Monoclinic Ti3Pt2Ni from first principles

This crystal was derived from Hf3Pt2Ni (P21/m; itself a constructed crystal) by replacing Hf by Zr, then replacing Zr by Ti.

We optimised the atoms and lattice with plane-wave PBEsol in our DFT code, keeping the symmetry. For comparison we relaxed it with the hybrid HSE06 (our DFT code) and the machine-learned potential SevenNet-0.

Computing times, on virtual CPUs of a shared AMD EPYC server
Method | k-points | One run
PBEsol (our DFT code) | 6×8×4 | 1.7 min on 1 CPU
TM (VASP) | 6×8×4 | not given
r2SCAN (our DFT code) | 6×8×4 | 96 s on 1 CPU
HSE06 (our DFT code) | 6×8×4 | 3.5 min on 8 CPUs
SevenNet-0 | n/a | under 1 s on 1 CPU
One run is the wall time to compute the 12-atom cell from scratch, at fixed geometry with those k-points, plus any analysis of its bands, orbitals and charges, which differs between methods.

The cell's proportions changed by 26% as it relaxed. The properties listed below are for a state with no moment on Ni. HSE06 tends to make a metal's bands too wide and its moments too large, so a GGA is often nearer to measurement. The density of states is a broadened average over interpolated bands, and can be 20% or more from the value at the Fermi level itself.

Monoclinic, P21/m (No. 11), with a = 5.274 Å, b = 4.328 Å, c = 7.814 Å, β = 99.5°
Ni 2e (0.271, 1/4, 0.110)
Ti 2e (0.085, 3/4, 0.260), 2e (0.788, 1/4, 0.070), 2e (0.603, 1/4, 0.392)
Pt 2e (0.429, 1/4, 0.799), 2e (0.136, 1/4, 0.450)

At 0 K, PBEsol finds no imaginary vibration at the zone centre.

Property | Method and value
Formation energy (eV/atom) | PBEsol gives −0.761, HSE06 gives −0.840, SevenNet-0 gives −0.819
Volume per atom (Å³) | PBEsol gives 14.66, HSE06 gives 15.14, SevenNet-0 gives 15.35
Bulk modulus (GPa) | PBEsol gives 175, SevenNet-0 gives 158
Density of states within 0.4 eV of E_F (states/eV per atom) | PBEsol gives 0.94, HSE06 gives 0.42
Shear modulus (GPa) | PBEsol gives 55, SevenNet-0 gives 30
Debye temperature from elasticity (K) | PBEsol gives 302, SevenNet-0 gives 229

It has no band gap in PBEsol, and the states at the Fermi level are mainly Ti d. It has none in HSE06 either. The force field EAM has no result, as it relaxes the parent to another structure.